Relaxed structures from a DFT study of interstitial H near the interface of HfO2 on Si(001)

They can include metastable forms and reference structures, such as a clean host or a free molecule. Learned potentials proposed many of the starting structures, and made any amorphous part.

A periodic cell (H5Hf39O90Si104, charge +1), relaxed in r2SCAN:
238
Lattice="10.8885 0 0 0 10.8885 0 -0.3885 -0.5417 31.6355" pbc="T T T"
O 1.324 9.302 0.155
O 1.203 4.106 0.263
Si 7.642 8.341 0.36
Si 0.167 10.442 0.401
Si 5.364 10.677 0.414
Si 2.419 3.031 0.516
Si -0.007 5.146 0.647
Si 7.457 3.136 0.716
Si 5.836 4.929 0.715
Si 2.397 8.175 0.664
Si 1.254 1.27 1.663
Si 9.332 9.426 1.676
Si 6.552 1.29 1.821
Si 9.316 3.974 1.909
Si 3.987 4.05 1.914
Si 6.711 6.748 1.879
Si 3.938 9.451 1.856
Si 1.159 6.699 1.955
Si 10.739 2.55 3.126
Si 8.022 10.815 3.089
Si 2.564 -0.037 3.155
Si 5.291 8.072 3.205
Si 10.638 8.099 3.179
Si 5.232 2.599 3.262
Si 2.6 5.387 3.254
Si 8.065 5.418 3.276
Si 9.369 1.243 4.516
Si 1.205 3.96 4.509
Si 6.646 3.999 4.549
Si 1.169 9.465 4.496
Si 6.678 9.459 4.504
Si 3.89 1.255 4.606
Si 3.928 6.746 4.6
Si 9.401 6.747 4.633
Si 10.709 -0.099 5.897
Si 2.538 2.633 5.927
Si 8.024 2.624 5.884
Si 5.28 5.344 5.919
Si 10.775 5.341 5.907
Si 2.53 8.106 5.894
Si 8 8.107 5.918
Si 5.304 10.784 5.896
Si 9.394 3.985 7.245
Si 6.653 6.711 7.246
Si 3.926 9.431 7.246
Si 1.174 1.266 7.257
Si 6.655 1.265 7.262
Si 3.912 3.99 7.289
Si 1.22 6.712 7.287
Si 9.365 9.441 7.289
Si 2.556 -0.092 8.58
Si 8 -0.093 8.648
Si 5.29 2.623 8.628
Si 10.74 2.637 8.629
Si 8.033 5.355 8.582
Si 5.267 8.035 8.59
Si 10.722 8.065 8.636
Si 2.571 5.352 8.669
Si 6.673 4.017 9.947
Si 3.894 1.252 9.961
Si 9.371 1.297 9.979
Si 1.204 3.981 10.034
Si 3.954 6.702 10.017
Si 9.373 6.677 9.992
Si 1.224 9.439 9.957
Si 6.621 9.369 9.953
Si 5.204 -0.189 11.263
Si -0.124 -0.059 11.292
Si 8.027 2.692 11.322
Si 7.962 7.995 11.332
Si 2.567 8.073 11.329
Si 2.589 2.606 11.389
Si 5.344 5.336 11.364
Si 10.724 5.343 11.398
Si 6.606 1.224 12.457
Si 9.393 9.402 12.524
Si 4.001 3.981 12.739
Si 1.27 6.694 12.707
Si 1.188 1.275 12.753
Si 9.354 4.009 12.805
Si 6.638 6.665 12.818
Si 3.874 9.409 12.751
Si 7.988 -0.092 13.731
Si 5.188 2.312 13.941
Si -0.146 8.121 13.92
Si 2.5 -0.109 14.131
Si -0.106 2.695 14.141
Si 2.671 5.351 14.098
Si 5.22 8.037 14.116
Si 8.057 5.379 14.25
H 6.374 2.757 14.942
Si 6.672 9.539 15.146
Si 9.202 1.279 15.175
Si 9.516 6.817 15.388
Si 1.088 9.419 15.419
Si 3.859 1.202 15.534
Si 1.302 4.073 15.522
Si 3.923 6.705 15.612
Si 7.394 2.292 16.276
Si 7.247 4.606 16.39
Si 8.1 8.326 16.469
Si 10.278 -0.267 16.557
Si 1.992 7.626 16.646
Si 5.482 -0.058 16.691
Si 0.346 5.877 16.715
Si 2.928 2.96 16.86
O 6.503 1.221 17.128
Si 5.132 5.301 17.193
O 9.152 9.505 17.201
O 4.113 3.992 17.428
H 8.243 5.072 17.396
O 6.98 7.628 17.38
O 10.56 0.479 17.988
H 2.215 8.043 18.048
O 5.007 9.922 17.969
O -0.017 5.461 18.228
O 2.376 2.336 18.259
O 5.528 5.89 18.663
Hf 5.947 8.049 19.098
Hf 9.217 10.283 19.309
O 7.708 9.034 19.415
Hf 0.993 1.461 19.459
O 1.654 10.352 19.522
O 3.868 7.968 19.611
Hf 3.651 10.058 19.722
O 8.062 0.958 19.847
O 10.559 2.894 19.753
O 8.556 6.206 19.861
O 4.366 1.104 19.951
O 5.985 3.11 20.018
Hf 10.097 4.914 19.977
Hf 3.977 3.207 20.278
O 10.112 8.795 20.293
O 2.503 4.597 20.487
Hf 6.824 5.007 20.52
O 5.476 9.746 20.628
O 8.504 3.828 20.678
O 10.471 0.434 20.765
Hf 6.258 0.872 20.807
O 6.512 7.193 20.804
O 2.085 2.015 21.062
O 4.818 5.103 21.144
Hf 3.322 6.657 21.159
Hf 8.394 7.911 21.192
Hf 9.194 2.055 21.385
O 0.349 5.327 21.537
Hf 0.841 9.626 21.479
O 1.509 7.696 21.589
O 2.929 10.12 21.631
O 7.608 9.971 21.886
O 7.294 1.972 22.19
O 4.063 2.896 22.28
Hf 1.649 3.857 22.289
O 9.134 6.393 22.419
O 4.391 7.716 22.356
O -0.233 2.869 22.547
O 6.914 4.958 22.543
O 5.23 0.477 22.667
Hf 3.184 0.895 22.776
O 10.164 8.783 22.834
Hf 5.693 9.136 22.782
O 3.012 5.473 22.95
Hf 0.155 6.811 23.01
O 1.065 -0.193 23.255
Hf 5.008 4.574 23.273
O 7.43 8.024 23.259
O 9.219 0.82 23.394
O 2.026 2.309 23.68
Hf 8.614 9.811 23.737
Hf 7.847 6.059 24.041
Hf 0.197 1.526 24.095
Hf 6.775 1.528 24.113
O 0.846 5.082 24.064
O 5.984 3.286 24.446
O 1.622 7.775 24.354
O 3.288 -0.214 24.511
O 5.735 6.048 24.524
O 6.683 10.396 24.451
O 9.928 6.703 24.846
O 4.967 8.636 24.766
Hf 2.603 6.039 24.968
O 3.668 4.294 25.106
O 8.545 4.464 25.227
Hf 1.649 9.613 25.292
O 0.251 2.903 25.547
O 5.12 1.368 25.604
O 8.877 9.659 25.715
O 0.71 0.438 25.794
O 7.999 1.552 25.769
Hf 10.515 4.843 25.781
O 7.651 7.093 25.857
Hf 4.775 10.312 25.92
Hf 5.673 7.298 26.118
Hf 4.392 3.036 26.42
O 3.657 6.875 26.497
O 1.407 5.702 26.563
Hf 9.409 7.807 26.59
O 0.349 8.744 26.749
O 3.047 9.525 26.801
Hf 7.801 3.323 26.859
O 5.948 4.232 26.908
O 6.225 9.232 27.062
Hf 8.013 -0.102 27.325
O 2.512 2.731 27.344
Hf 0.482 1.861 27.369
O 9.779 3.417 27.366
O 9.89 6.028 27.522
O 9.819 0.535 27.88
O 4.494 0.349 27.956
O 7.09 1.727 28.022
Hf 2.349 6.706 28.143
O 6.122 6.762 28.117
O 8.893 8.937 28.226
O 1.436 0.254 28.554
O 3.686 5.316 28.685
Hf -0.066 9.756 28.697
O 4.739 2.978 28.756
O 7.832 4.348 28.754
Hf 3.124 9.962 28.834
Hf 5.868 4.92 28.892
Hf 10.1 4.655 29.029
O 1.641 8.498 29.017
O 0.54 3.007 29.098
O 6.934 -0.416 29.204
Hf 2.517 3.646 29.16
O 1.209 5.399 29.194
O 4.369 8.447 29.228
Hf 6.359 8.504 29.188
Hf 5.638 1.194 29.291
O 7.485 7.329 30.465
O 10.216 10.24 30.53
O 4.423 -0.048 30.647
O 2.794 2.41 30.718
O 5.351 4.842 30.803
H 7.28 2.259 30.872
O 9.776 5.107 30.931
H 2.658 6.962 31.139
O 6.091 8.985 31.556

A periodic cell (H5Hf39O90Si104, charge +1), relaxed in r2SCAN:
238
Lattice="10.8885 0 0 0 10.8885 0 -0.3885 -0.5417 31.6355" pbc="T T T"
O 1.328 9.339 0.155
O 1.195 4.137 0.269
Si 7.64 8.372 0.372
Si 0.161 10.471 0.394
Si 5.362 10.702 0.418
Si 2.41 3.063 0.527
Si 10.872 5.179 0.643
Si 7.45 3.168 0.718
Si 5.831 4.961 0.713
Si 2.394 8.208 0.67
Si 1.24 1.303 1.664
Si 9.327 9.465 1.682
Si 6.541 1.327 1.827
Si 9.306 4.011 1.909
Si 3.978 4.093 1.915
Si 6.699 6.783 1.883
Si 3.93 9.488 1.863
Si 1.145 6.736 1.956
Si 8.016 -0.03 3.093
Si 10.73 2.59 3.128
Si 2.554 0.003 3.158
Si 5.284 8.113 3.211
Si 10.631 8.14 3.184
Si 5.223 2.646 3.267
Si 2.591 5.431 3.257
Si 8.056 5.456 3.276
Si 9.358 1.291 4.522
Si 1.195 4.003 4.511
Si 1.16 9.511 4.501
Si 6.667 9.505 4.508
Si 3.879 1.302 4.607
Si 6.632 4.052 4.555
Si 3.914 6.795 4.607
Si 9.387 6.788 4.633
Si 5.292 -0.055 5.9
Si 10.703 -0.049 5.902
Si 2.531 2.682 5.929
Si 8.007 2.675 5.885
Si 5.274 5.406 5.931
Si 10.763 5.387 5.907
Si 2.521 8.159 5.903
Si 7.989 8.151 5.917
Si 9.37 4.04 7.242
Si 1.17 1.318 7.264
Si 6.642 1.319 7.267
Si 3.907 4.041 7.287
Si 1.205 6.762 7.287
Si 6.633 6.788 7.268
Si 3.911 9.491 7.257
Si 9.355 9.482 7.282
Si 7.984 -0.059 8.635
Si 2.553 -0.031 8.602
Si 5.276 2.675 8.637
Si 10.716 2.69 8.616
Si 8.015 5.418 8.583
Si 5.255 8.125 8.626
Si 10.713 8.121 8.64
Si 2.572 5.413 8.658
Si 6.659 4.082 9.947
Si 3.888 1.314 9.991
Si 9.381 1.301 9.953
Si 1.199 4.026 9.997
Si 3.941 6.766 10.024
Si 9.336 6.757 9.993
Si 1.218 9.488 9.968
Si 6.596 9.482 10.006
Si -0.125 -0.027 11.32
Si 7.999 2.676 11.255
Si -0.121 5.452 11.341
Si 2.569 8.147 11.35
Si 5.225 -0.039 11.368
Si 2.546 2.667 11.382
Si 5.302 5.379 11.369
Si 7.945 8.091 11.353
Si 6.583 1.419 12.624
Si 9.578 3.847 12.551
Si 9.349 9.497 12.579
Si 3.927 4.03 12.717
Si 1.251 6.78 12.726
Si 1.21 1.294 12.777
Si 6.562 6.777 12.789
Si 3.871 9.492 12.781
H 8.42 4.509 13.44
Si 7.983 0.04 13.81
Si 10.686 8.158 13.947
Si 5.261 2.696 14.12
Si 2.643 5.417 14.089
Si 2.543 -0.04 14.198
Si -0.092 2.679 14.185
Si 5.182 8.111 14.159
Si 7.777 5.574 14.43
Si 6.666 9.605 15.158
Si 9.217 1.325 15.306
Si 9.488 6.802 15.443
Si 1.101 9.425 15.439
Si 1.306 4.102 15.503
Si 3.959 1.311 15.561
Si 3.891 6.732 15.649
Si 6.508 4.008 15.674
Si 8.087 8.364 16.457
Si 10.309 -0.275 16.575
Si 0.332 5.85 16.741
Si 1.956 7.623 16.674
Si 5.54 -0.005 16.76
Si 7.678 2.302 16.817
Si 2.876 2.952 16.885
Si 5.068 5.212 17.148
O 9.161 9.496 17.201
O 6.632 1.114 17.331
O 6.957 7.636 17.325
O 3.958 4.026 17.591
O 10.563 0.431 18.032
H 8.385 2.849 17.998
O 4.984 9.897 17.954
H 2.144 8.04 18.08
O 2.28 2.271 18.23
O -0.027 5.39 18.237
O 5.682 5.77 18.55
Hf 5.957 8.003 19.056
Hf 9.213 10.236 19.33
O 7.709 8.978 19.393
Hf 0.979 1.399 19.485
O 1.655 10.292 19.543
O 3.892 7.898 19.579
Hf 3.661 10.011 19.713
O 10.555 2.839 19.794
O 8.559 6.143 19.84
O 8.072 0.909 19.883
O 4.327 1.071 19.92
O 5.976 3.025 20.028
Hf 10.096 4.856 19.998
Hf 3.948 3.176 20.252
O 10.106 8.74 20.308
O 2.48 4.559 20.492
Hf 6.825 4.954 20.473
O 5.485 9.725 20.61
O 8.497 3.779 20.692
O 10.471 0.375 20.796
Hf 6.238 0.892 20.779
O 6.508 7.13 20.755
O 2.09 1.98 21.071
O 4.812 5.06 21.077
Hf 3.329 6.621 21.15
Hf 8.378 7.854 21.18
Hf 9.198 2.005 21.406
Hf 0.851 9.579 21.487
O 0.347 5.285 21.552
O 1.518 7.649 21.584
O 2.944 10.075 21.635
O 7.633 9.898 21.871
O 7.292 1.939 22.192
O 4.059 2.873 22.264
Hf 1.654 3.819 22.3
O 4.413 7.679 22.333
O 9.137 6.354 22.411
O 6.9 4.944 22.511
O 5.233 0.455 22.643
O -0.229 2.833 22.565
Hf 3.189 0.862 22.765
Hf 5.698 9.117 22.761
O 3.031 5.441 22.942
O 10.186 8.745 22.856
Hf 0.159 6.775 23.01
Hf 5.015 4.537 23.249
O 7.42 7.973 23.246
O 1.075 -0.231 23.262
O 9.221 0.781 23.396
O 2.035 2.269 23.688
Hf 8.621 9.767 23.723
Hf 7.842 6.019 24.028
Hf 0.206 1.488 24.101
Hf 6.78 1.496 24.11
O 0.862 5.049 24.067
O 1.635 7.74 24.349
O 5.99 3.259 24.427
O 6.684 10.361 24.425
O 3.297 -0.248 24.504
O 5.732 6.008 24.519
O 9.933 6.666 24.841
O 4.972 8.604 24.756
Hf 2.617 6.005 24.961
O 3.669 4.254 25.098
O 8.55 4.429 25.218
Hf 1.655 9.582 25.282
O 0.255 2.871 25.549
O 5.128 1.338 25.592
O 8.874 9.628 25.708
O 0.724 0.407 25.801
O 8.002 1.523 25.766
Hf 10.519 4.813 25.777
O 7.655 7.058 25.845
Hf 4.78 10.281 25.908
Hf 5.678 7.268 26.104
Hf 4.392 3.003 26.413
O 3.664 6.847 26.493
O 1.413 5.672 26.555
Hf 9.411 7.781 26.58
O 0.354 8.713 26.743
O 3.054 9.496 26.796
Hf 7.803 3.299 26.853
O 5.945 4.202 26.901
O 6.234 9.21 27.052
Hf 8.017 -0.124 27.316
O 2.516 2.705 27.345
Hf 0.486 1.836 27.37
O 9.78 3.392 27.363
O 9.895 6.001 27.515
O 4.497 0.333 27.945
O 9.824 0.507 27.872
O 7.095 1.708 28.015
Hf 2.342 6.683 28.129
O 6.127 6.743 28.113
O 8.898 8.909 28.22
O 1.439 0.231 28.557
O 7.831 4.331 28.747
O 3.684 5.301 28.682
Hf -0.064 9.731 28.694
O 4.74 2.962 28.765
Hf 3.128 9.942 28.822
Hf 5.865 4.901 28.883
Hf 10.098 4.636 29.024
O 1.647 8.476 29.013
O 0.54 2.987 29.097
O 6.94 -0.433 29.195
Hf 2.516 3.632 29.156
O 1.207 5.381 29.189
O 4.385 8.447 29.241
Hf 6.369 8.488 29.178
Hf 5.64 1.176 29.28
O 7.491 7.349 30.483
O 10.207 10.244 30.52
O 4.425 -0.034 30.646
O 2.789 2.426 30.734
O 5.358 4.863 30.799
H 7.274 2.289 30.875
O 9.771 5.122 30.919
H 2.659 6.988 31.152
O 6.092 9.012 31.575

A periodic cell (H5Hf39O90Si104, charge +1), relaxed in r2SCAN:
238
Lattice="10.8885 0 0 0 10.8885 0 -0.3885 -0.5417 31.6355" pbc="T T T"
O 1.341 9.347 0.155
O 1.205 4.142 0.269
Si 7.649 8.376 0.369
Si 0.171 10.475 0.395
Si 5.371 10.708 0.418
Si 2.419 3.067 0.526
Si -0.007 5.183 0.645
Si 7.463 3.175 0.718
Si 5.841 4.966 0.713
Si 2.406 8.214 0.67
Si 1.25 1.308 1.665
Si 9.338 9.467 1.68
Si 6.554 1.332 1.824
Si 9.317 4.017 1.914
Si 3.989 4.095 1.914
Si 6.71 6.787 1.882
Si 3.942 9.493 1.864
Si 1.157 6.741 1.954
Si 8.028 -0.027 3.091
Si 10.741 2.595 3.129
Si 2.565 0.008 3.158
Si 5.295 8.116 3.211
Si 10.643 8.143 3.183
Si 5.235 2.648 3.264
Si 2.602 5.434 3.254
Si 8.066 5.464 3.28
Si 9.369 1.293 4.521
Si 1.206 4.008 4.511
Si 1.171 9.513 4.5
Si 6.681 9.508 4.506
Si 3.892 1.306 4.606
Si 6.643 4.054 4.554
Si 3.926 6.796 4.605
Si 9.4 6.795 4.636
Si 5.306 -0.052 5.897
Si 10.713 -0.047 5.902
Si 2.544 2.688 5.928
Si 8.021 2.679 5.883
Si 5.283 5.405 5.93
Si 10.775 5.391 5.909
Si 2.532 8.159 5.9
Si 8.003 8.161 5.921
Si 9.386 4.04 7.242
Si 3.927 9.49 7.25
Si 1.184 1.318 7.258
Si 6.655 1.322 7.263
Si 3.913 4.049 7.292
Si 1.217 6.766 7.289
Si 6.652 6.783 7.261
Si 9.368 9.492 7.294
Si 2.562 -0.037 8.592
Si 8.003 -0.033 8.647
Si 5.289 2.679 8.629
Si 10.744 2.695 8.613
Si 8.034 5.421 8.584
Si 5.267 8.114 8.612
Si 10.724 8.12 8.644
Si 2.571 5.413 8.669
Si 6.663 4.087 9.939
Si 3.886 1.325 9.971
Si 9.401 1.335 9.97
Si 1.191 4.04 10.018
Si 9.366 6.745 10.002
Si 3.946 6.772 10.021
Si 1.228 9.493 9.969
Si 6.621 9.465 9.982
Si 5.184 -0.092 11.317
Si -0.112 -0.019 11.322
Si 8.088 2.794 11.272
Si 7.959 8.075 11.342
Si 2.543 2.659 11.376
Si 5.333 5.406 11.359
Si 10.733 5.405 11.391
Si 2.57 8.142 11.353
Si 6.814 1.2 12.351
Si 9.419 9.43 12.563
Si 3.934 4.047 12.678
Si 1.268 6.745 12.718
Si 1.194 1.321 12.784
Si 9.381 4.066 12.8
Si 6.632 6.736 12.8
Si 3.877 9.471 12.796
H 6.202 1.989 13.626
Si 8.07 -0.041 13.805
Si -0.162 8.112 13.964
Si 2.661 5.404 14.101
Si 5.222 8.082 14.141
Si 2.532 -0.031 14.187
Si -0.118 2.726 14.165
Si 7.999 5.385 14.2
Si 5.096 2.879 14.337
Si 6.66 9.613 15.148
Si 9.231 1.334 15.286
Si 9.452 6.786 15.424
Si 1.108 9.431 15.438
Si 1.289 4.114 15.519
Si 3.898 1.304 15.616
Si 3.911 6.746 15.641
Si 6.608 4.103 15.676
Si 8.088 8.365 16.447
Si 10.31 -0.269 16.566
Si 0.318 5.885 16.733
Si 1.971 7.635 16.671
Si 5.54 0.008 16.758
Si 7.678 2.307 16.786
Si 2.867 3.006 16.923
Si 5.115 5.26 17.141
O 9.164 9.503 17.194
O 6.627 1.131 17.315
O 6.948 7.669 17.328
O 4.005 4.06 17.55
O 10.575 0.448 18.019
H 8.412 2.833 17.962
O 4.986 9.913 17.951
H 2.182 8.05 18.074
O -0.02 5.416 18.235
O 2.33 2.356 18.31
O 5.697 5.798 18.564
Hf 5.964 8.021 19.067
Hf 9.22 10.25 19.32
O 7.717 8.994 19.4
Hf 0.982 1.416 19.489
O 1.659 10.311 19.537
O 3.896 7.91 19.583
Hf 3.661 10.019 19.716
O 10.556 2.854 19.788
O 8.563 6.161 19.842
O 8.073 0.918 19.881
O 4.328 1.077 19.93
O 5.971 3.037 20.027
Hf 10.1 4.874 19.99
Hf 3.942 3.183 20.246
O 10.113 8.758 20.301
O 2.479 4.571 20.497
Hf 6.826 4.97 20.475
O 5.488 9.736 20.61
O 8.498 3.792 20.682
O 10.474 0.392 20.79
Hf 6.239 0.902 20.782
O 6.515 7.148 20.768
O 2.081 1.983 21.082
O 4.812 5.073 21.077
Hf 3.328 6.631 21.151
Hf 8.387 7.871 21.185
Hf 9.197 2.021 21.401
Hf 0.85 9.591 21.486
O 0.345 5.296 21.551
O 1.516 7.661 21.583
O 2.942 10.085 21.635
O 7.629 9.912 21.878
O 7.293 1.953 22.191
O 4.053 2.885 22.262
Hf 1.654 3.83 22.303
O 4.411 7.69 22.335
O 9.136 6.363 22.413
O 6.9 4.951 22.513
O 5.234 0.466 22.645
O -0.23 2.844 22.565
Hf 3.189 0.874 22.765
O 10.179 8.753 22.846
Hf 5.701 9.124 22.762
O 3.03 5.454 22.943
Hf 0.158 6.784 23.01
Hf 5.013 4.548 23.246
O 1.071 -0.225 23.264
O 7.423 7.985 23.253
O 9.219 0.792 23.395
O 2.035 2.278 23.692
Hf 8.62 9.778 23.726
Hf 7.841 6.029 24.028
Hf 0.204 1.498 24.1
Hf 6.781 1.506 24.109
O 0.861 5.059 24.067
O 1.632 7.751 24.349
O 5.983 3.266 24.426
O 6.683 10.373 24.43
O 3.297 -0.237 24.504
O 5.732 6.018 24.518
O 9.933 6.677 24.842
O 4.973 8.613 24.756
Hf 2.616 6.017 24.962
O 3.667 4.266 25.097
O 8.55 4.439 25.219
Hf 1.655 9.593 25.282
O 0.253 2.88 25.549
O 5.129 1.347 25.595
O 8.874 9.637 25.71
O 0.723 0.417 25.801
O 8.002 1.533 25.766
Hf 10.519 4.822 25.777
O 7.654 7.065 25.848
Hf 4.782 10.29 25.907
Hf 5.678 7.277 26.105
Hf 4.393 3.015 26.41
O 3.663 6.856 26.494
O 1.413 5.682 26.556
Hf 9.411 7.79 26.582
O 0.353 8.723 26.743
O 3.055 9.505 26.796
Hf 7.804 3.308 26.855
O 5.947 4.212 26.9
O 6.234 9.218 27.053
Hf 8.017 -0.115 27.318
O 2.516 2.715 27.343
Hf 0.487 1.846 27.37
O 9.781 3.402 27.365
O 9.896 6.01 27.516
O 4.498 0.34 27.945
O 9.825 0.517 27.873
O 7.097 1.718 28.017
Hf 2.342 6.691 28.13
O 6.126 6.751 28.113
O 8.899 8.918 28.221
O 1.44 0.24 28.556
O 7.832 4.34 28.748
O 3.684 5.309 28.683
Hf -0.063 9.74 28.693
O 4.741 2.97 28.762
Hf 3.129 9.949 28.821
Hf 5.866 4.91 28.883
Hf 10.099 4.645 29.026
O 1.647 8.484 29.012
O 0.541 2.995 29.098
O 6.941 -0.424 29.195
Hf 2.518 3.639 29.155
O 1.208 5.389 29.19
O 4.386 8.456 29.244
Hf 6.37 8.497 29.179
Hf 5.64 1.184 29.28
O 7.497 7.356 30.479
O 10.213 10.25 30.521
O 4.432 -0.027 30.649
O 2.795 2.43 30.731
O 5.362 4.869 30.799
H 7.29 2.299 30.876
O 9.776 5.126 30.923
H 2.671 6.996 31.151
O 6.099 9.017 31.574

A periodic cell (H5Hf39O90Si104, charge +1), relaxed in r2SCAN:
238
Lattice="10.8885 0 0 0 10.8885 0 -0.3885 -0.5417 31.6355" pbc="T T T"
O 1.343 9.353 0.155
O 1.199 4.146 0.275
Si 7.649 8.383 0.377
Si 0.169 10.479 0.393
Si 5.372 10.713 0.424
Si 2.414 3.072 0.532
Si 10.877 5.189 0.644
Si 7.461 3.182 0.722
Si 5.842 4.974 0.713
Si 2.405 8.22 0.672
Si 1.244 1.313 1.668
Si 9.338 9.477 1.685
Si 6.549 1.342 1.83
Si 9.313 4.026 1.918
Si 3.988 4.107 1.912
Si 6.707 6.795 1.887
Si 3.938 9.501 1.869
Si 1.152 6.749 1.954
Si 8.027 -0.015 3.094
Si 10.736 2.603 3.132
Si 2.56 0.015 3.162
Si 5.293 8.127 3.216
Si 10.641 8.154 3.186
Si 5.229 2.662 3.267
Si 2.603 5.446 3.252
Si 8.063 5.473 3.284
Si 9.364 1.304 4.528
Si 1.209 4.018 4.505
Si 1.165 9.524 4.507
Si 6.678 9.524 4.509
Si 3.883 1.321 4.607
Si 6.638 4.065 4.559
Si 3.922 6.809 4.608
Si 9.396 6.808 4.638
Si 5.302 -0.03 5.896
Si 10.707 -0.036 5.911
Si 2.532 2.695 5.934
Si 8.013 2.689 5.89
Si 5.279 5.419 5.933
Si 10.783 5.403 5.898
Si 2.527 8.17 5.906
Si 8.001 8.178 5.922
Si 9.4 4.05 7.227
Si 3.916 9.518 7.244
Si 1.169 1.334 7.275
Si 6.646 1.335 7.277
Si 3.909 4.057 7.289
Si 1.211 6.775 7.293
Si 6.645 6.804 7.26
Si 9.359 9.507 7.303
Si 2.557 -0.017 8.604
Si 5.273 2.696 8.643
Si 10.713 2.699 8.633
Si 8.066 5.45 8.552
Si 10.72 8.133 8.647
Si 5.271 8.162 8.603
Si 7.993 -0.023 8.662
Si 2.56 5.405 8.668
Si 6.732 4.083 9.893
Si 3.894 1.319 10.002
Si 9.357 1.354 10.005
Si 1.169 4.047 10.026
Si 3.91 6.827 9.98
Si 9.364 6.762 10.01
Si 1.216 9.508 9.973
Si 6.602 9.499 10.009
Si 5.515 5.613 11.174
Si 10.735 -0.028 11.323
Si 8.015 2.756 11.343
Si 7.95 8.096 11.345
Si 5.222 -0.041 11.376
Si 2.465 2.603 11.374
Si 10.712 5.406 11.398
Si 2.557 8.164 11.363
H 4.697 4.412 11.841
Si 6.569 1.429 12.616
Si 9.343 9.493 12.594
Si 1.222 6.779 12.705
Si 1.145 1.276 12.811
Si 9.362 4.055 12.792
Si 3.877 9.488 12.789
Si 3.707 3.814 12.941
Si 6.655 6.761 12.853
Si 7.977 0.052 13.812
Si 10.675 8.14 13.965
Si 2.612 5.466 14.124
Si 2.528 -0.053 14.204
Si 5.279 2.627 14.201
Si -0.145 2.715 14.174
Si 8 5.348 14.221
Si 5.205 8.096 14.155
Si 6.683 9.593 15.16
Si 9.228 1.313 15.319
Si 9.463 6.755 15.425
Si 1.105 9.403 15.442
Si 1.3 4.078 15.517
Si 3.941 1.255 15.606
Si 6.588 4.018 15.629
Si 3.927 6.731 15.662
Si 8.102 8.33 16.449
Si 10.316 10.59 16.574
Si 0.332 5.853 16.734
Si 1.974 7.611 16.676
Si 5.548 -0.041 16.775
Si 7.674 2.281 16.813
Si 2.898 2.945 16.897
Si 5.132 5.195 17.12
O 9.169 9.472 17.201
O 6.621 1.099 17.335
O 6.951 7.638 17.319
O 4.014 4.011 17.547
O 10.576 0.414 18.029
H 8.372 2.83 17.999
O 5.001 9.861 17.971
H 2.164 8.037 18.08
O -0.019 5.388 18.232
O 2.317 2.307 18.273
O 5.716 5.746 18.54
Hf 5.966 7.986 19.054
Hf 9.22 10.22 19.325
O 7.714 8.964 19.398
Hf 0.989 1.387 19.483
O 1.664 10.281 19.543
O 3.9 7.875 19.581
Hf 3.667 9.988 19.723
O 10.563 2.826 19.789
O 8.569 6.132 19.841
O 8.078 0.892 19.882
O 4.331 1.048 19.924
O 5.976 3.005 20.031
Hf 10.105 4.844 19.989
Hf 3.947 3.155 20.246
O 10.111 8.729 20.306
O 2.482 4.543 20.493
Hf 6.83 4.939 20.466
O 5.489 9.707 20.622
O 8.503 3.765 20.682
O 10.479 0.364 20.792
Hf 6.243 0.875 20.781
O 6.515 7.113 20.757
O 2.09 1.959 21.077
O 4.815 5.045 21.069
Hf 3.332 6.604 21.149
Hf 8.382 7.84 21.18
Hf 9.203 1.993 21.401
O 0.348 5.271 21.55
Hf 0.853 9.567 21.488
O 1.52 7.636 21.583
O 2.946 10.058 21.642
O 7.633 9.888 21.876
O 7.298 1.927 22.19
O 4.058 2.861 22.261
Hf 1.657 3.805 22.299
O 4.417 7.661 22.334
O 9.139 6.341 22.413
O 6.903 4.93 22.508
O 5.237 0.446 22.646
O -0.226 2.819 22.564
Hf 3.192 0.851 22.765
Hf 5.7 9.102 22.762
O 3.034 5.426 22.941
O 10.186 8.731 22.853
Hf 0.161 6.761 23.008
Hf 5.019 4.524 23.243
O 7.422 7.961 23.247
O 1.075 -0.247 23.266
O 9.224 0.768 23.395
O 2.038 2.255 23.691
Hf 8.623 9.754 23.722
Hf 7.842 6.006 24.025
Hf 0.207 1.475 24.101
Hf 6.783 1.484 24.106
O 0.864 5.037 24.065
O 1.637 7.727 24.349
O 5.992 3.247 24.424
O 6.685 10.35 24.43
O 3.299 -0.26 24.505
O 5.732 5.995 24.518
O 9.935 6.655 24.841
O 4.972 8.591 24.757
Hf 2.619 5.992 24.958
O 3.67 4.24 25.097
O 8.551 4.418 25.216
Hf 1.658 9.571 25.281
O 0.255 2.859 25.549
O 5.13 1.328 25.592
O 8.878 9.617 25.708
O 0.727 0.395 25.803
O 8.004 1.513 25.765
Hf 10.52 4.801 25.774
O 7.655 7.045 25.845
Hf 4.785 10.27 25.906
Hf 5.679 7.255 26.103
Hf 4.392 2.992 26.411
O 3.664 6.834 26.493
O 1.414 5.659 26.553
Hf 9.412 7.77 26.579
O 0.357 8.7 26.745
O 3.059 9.483 26.797
Hf 7.803 3.29 26.85
O 5.944 4.193 26.899
O 6.238 9.201 27.052
Hf 8.019 -0.132 27.312
O 2.517 2.696 27.345
Hf 0.487 1.826 27.37
O 9.779 3.381 27.363
O 9.896 5.99 27.514
O 4.498 0.326 27.943
O 9.827 0.496 27.871
O 7.097 1.702 28.013
Hf 2.335 6.672 28.124
O 6.127 6.736 28.114
O 8.9 8.898 28.22
O 1.44 0.221 28.558
O 7.831 4.324 28.746
O 3.681 5.295 28.684
Hf -0.063 9.721 28.693
O 4.74 2.956 28.769
Hf 3.13 9.931 28.819
Hf 5.864 4.894 28.88
Hf 10.095 4.626 29.023
O 1.651 8.465 29.013
O 0.539 2.978 29.098
O 6.945 -0.438 29.194
Hf 2.515 3.625 29.155
O 1.204 5.371 29.188
Hf 6.379 8.484 29.176
Hf 5.641 1.169 29.277
O 4.397 8.453 29.255
O 7.501 7.358 30.49
O 10.21 10.244 30.518
O 4.435 -0.026 30.653
O 2.789 2.428 30.739
O 5.367 4.874 30.799
H 7.291 2.302 30.882
O 9.772 5.121 30.919
H 2.673 6.999 31.157
O 6.102 9.023 31.587
